Relaxed structures from a DFT study of the gas-phase reaction HfI4 + B(OH)(OSiH3)2 → Hf(OB(OSiH3)2)I3 + HI; second reactant: a molecular model of boron's hydroxyl, surface modeled: silica

They can include metastable forms and fragments. Learned potentials proposed many of the starting structures.

A free molecule (1 B, 6 H, 1 Hf, 3 I, 3 O and 2 Si atoms, singlet), relaxed in ωB97X-D3(BJ):
16
pbc="F F F"
Hf -1.033 -1.649 -1.454
I -2.439 0.063 -2.962
I -2.629 -3.779 -1.328
I 1.161 -2.61 -2.651
O -0.88 -1.208 0.484
B -0.083 -0.109 0.448
O 0.351 0.648 1.474
Si 0.036 0.457 3.104
H 0.552 -0.856 3.556
H 0.747 1.56 3.788
H -1.424 0.553 3.339
O 0.277 0.201 -0.88
Si 1.166 1.44 -1.586
H 1.19 1.146 -3.031
H 2.525 1.422 -1.002
H 0.483 2.721 -1.299

The reactants' complex (1 B, 7 H, 1 Hf, 4 I, 3 O and 2 Si atoms, singlet), relaxed in ωB97X-D3(BJ):
18
pbc="F F F"
Hf -1.361 -1.789 -1.044
I 0.235 -2.472 -3.071
I 0.476 -2.573 0.913
I -3.081 -3.76 -0.554
I -3.02 -0.184 -2.475
O -1.897 -0.33 0.733
H -2.182 -0.572 1.624
B -0.694 0.376 0.638
O -0.161 1.081 1.635
Si 1.398 1.357 2.172
H 1.578 2.824 2.251
H 2.35 0.76 1.208
H 1.529 0.731 3.504
O -0.215 0.23 -0.652
Si 1.031 0.932 -1.559
H 2.209 0.049 -1.489
H 0.508 1.101 -2.925
H 1.297 2.239 -0.91
